Relaxed structures: Fm-3m MgO(100) on I4/mmm XeF2(101)

4 cells of MgO(100) on 2 of XeF2(101), with [001] along [010]; the film is strained by −1.7% and −2.7% in the plane and +1.5% along its normal. The learned potential PET-MAD placed the film on the substrate, for up to three pairs of terminations. DFT then relaxed up to 6 Å on each side of the interface, with the rest of the substrate held and the rest of the film rigid, and the same atoms of each slab alone.

The interface (24 F, 36 Mg, 36 O and 12 Xe atoms), relaxed in r2SCAN+rVV10:
108
Lattice="4.1127 0 0 0 8.1428 0 0 0 53.76" pbc="T T F"
F 2.031 3.409 7.184
F 4.088 7.48 7.184
Xe 2.036 1.685 8.241
Xe 4.092 5.757 8.241
F 4.098 4.013 9.283
F 2.041 8.084 9.283
F 4.107 1.534 10.799
F 2.05 5.605 10.799
Xe 2.052 3.882 11.871
Xe 4.108 7.954 11.871
F 2.056 2.16 12.935
F 0 6.231 12.935
F 0 3.657 14.441
F 2.056 7.728 14.441
Xe 0 1.911 15.463
Xe 2.056 5.983 15.463
F 0 0.166 16.484
F 2.056 4.237 16.484
F 2.056 1.663 17.991
F 0 5.734 17.991
Xe 0 3.989 19.012
Xe 2.056 8.06 19.012
F 0 2.243 20.034
F 2.056 6.314 20.034
F 2.056 3.74 21.54
F 0 7.811 21.54
Xe 2.076 2.006 22.568
Xe 4.09 6.078 22.57
F 2.104 0.269 23.587
F 4.061 4.34 23.588
F 1.787 5.821 25.132
F 0.284 1.745 25.16
Xe 2.21 4.187 26.238
Xe 3.929 0.116 26.256
F 2.713 2.552 27.348
F 3.373 6.632 27.353
O 3.046 0.618 29.543
Mg 3.03 2.653 29.523
O 3.035 4.689 29.541
Mg 3.051 6.725 29.523
Mg 0.992 0.626 29.64
O 0.968 2.662 29.578
Mg 0.977 4.697 29.639
O 1 6.734 29.578
O 0.986 0.623 31.716
Mg 3.042 0.621 31.708
Mg 0.98 2.659 31.706
O 3.036 2.657 31.708
O 0.982 4.694 31.716
Mg 3.038 4.692 31.708
Mg 0.988 6.73 31.706
O 3.045 6.728 31.708
Mg 0.984 0.621 33.845
O 3.041 0.621 33.84
O 0.982 2.657 33.841
Mg 3.039 2.657 33.839
Mg 0.983 4.693 33.845
O 3.039 4.692 33.84
O 0.985 6.728 33.841
Mg 3.041 6.728 33.839
O 0.984 0.621 35.972
Mg 3.04 0.621 35.972
Mg 0.984 2.657 35.972
O 3.04 2.657 35.972
O 0.984 4.692 35.972
Mg 3.04 4.692 35.972
Mg 0.984 6.728 35.972
O 3.04 6.728 35.972
Mg 0.984 0.621 38.095
O 3.04 0.621 38.095
O 0.984 2.657 38.095
Mg 3.04 2.657 38.095
Mg 0.984 4.692 38.095
O 3.04 4.692 38.095
O 0.984 6.728 38.095
Mg 3.04 6.728 38.095
O 0.984 0.621 40.219
Mg 3.04 0.621 40.219
Mg 0.984 2.657 40.219
O 3.04 2.657 40.219
O 0.984 4.692 40.219
Mg 3.04 4.692 40.219
Mg 0.984 6.728 40.219
O 3.04 6.728 40.219
Mg 0.983 0.62 42.346
O 3.039 0.62 42.326
O 0.982 2.655 42.326
Mg 3.039 2.655 42.346
Mg 0.983 4.691 42.346
O 3.039 4.691 42.326
O 0.982 6.727 42.326
Mg 3.039 6.727 42.346
O 0.982 0.619 44.446
O 3.038 2.654 44.446
O 0.982 4.69 44.446
O 3.038 6.726 44.446
Mg 3.039 0.618 44.465
Mg 0.982 2.654 44.465
Mg 3.039 4.69 44.465
Mg 0.982 6.726 44.465
Mg 0.982 0.618 46.581
O 3.039 0.618 46.593
O 0.982 2.654 46.593
Mg 3.039 2.653 46.581
Mg 0.982 4.689 46.581
O 3.039 4.689 46.593
O 0.982 6.725 46.593
Mg 3.039 6.725 46.581

The strained slab of Fm-3m MgO(100) alone (36 Mg and 36 O atoms), relaxed in r2SCAN+rVV10:
72
Lattice="4.1127 0 0 0 8.1428 0 0 0 30.24" pbc="T T F"
Mg 0.983 0.607 6.622
O 3.039 0.607 6.584
O 0.983 2.643 6.584
Mg 3.039 2.643 6.622
Mg 0.983 4.678 6.622
O 3.039 4.678 6.584
O 0.983 6.714 6.584
Mg 3.039 6.714 6.622
O 0.983 0.607 8.739
Mg 3.039 0.607 8.733
Mg 0.983 2.643 8.733
O 3.039 2.643 8.739
O 0.983 4.678 8.739
Mg 3.039 4.678 8.733
Mg 0.983 6.714 8.733
O 3.039 6.714 8.739
Mg 0.983 0.607 10.867
O 3.039 0.607 10.867
O 0.983 2.643 10.867
Mg 3.039 2.643 10.867
Mg 0.983 4.678 10.867
O 3.039 4.678 10.867
O 0.983 6.714 10.867
Mg 3.039 6.714 10.867
O 0.983 0.607 12.996
Mg 3.039 0.607 12.996
Mg 0.983 2.643 12.996
O 3.039 2.643 12.996
O 0.983 4.679 12.996
Mg 3.039 4.679 12.996
Mg 0.983 6.714 12.996
O 3.039 6.714 12.996
Mg 0.983 0.607 15.12
O 3.039 0.607 15.12
O 0.983 2.643 15.12
Mg 3.039 2.643 15.12
Mg 0.983 4.679 15.12
O 3.039 4.679 15.12
O 0.983 6.714 15.12
Mg 3.039 6.714 15.12
O 0.983 0.607 17.244
Mg 3.039 0.607 17.244
Mg 0.983 2.643 17.244
O 3.039 2.643 17.244
O 0.983 4.679 17.244
Mg 3.039 4.679 17.244
Mg 0.983 6.714 17.244
O 3.039 6.714 17.244
Mg 0.982 0.606 19.371
O 3.038 0.606 19.351
O 0.982 2.642 19.351
Mg 3.038 2.642 19.371
Mg 0.982 4.677 19.371
O 3.038 4.678 19.351
O 0.982 6.713 19.351
Mg 3.038 6.713 19.371
O 0.981 0.605 21.471
Mg 3.038 0.605 21.49
Mg 0.982 2.64 21.49
O 3.038 2.641 21.471
O 0.981 4.676 21.471
Mg 3.038 4.676 21.49
Mg 0.982 6.712 21.49
O 3.038 6.712 21.471
Mg 0.982 0.604 23.606
O 3.038 0.604 23.617
O 0.982 2.64 23.617
Mg 3.038 2.639 23.606
Mg 0.982 4.675 23.606
O 3.038 4.676 23.617
O 0.982 6.711 23.617
Mg 3.038 6.711 23.606
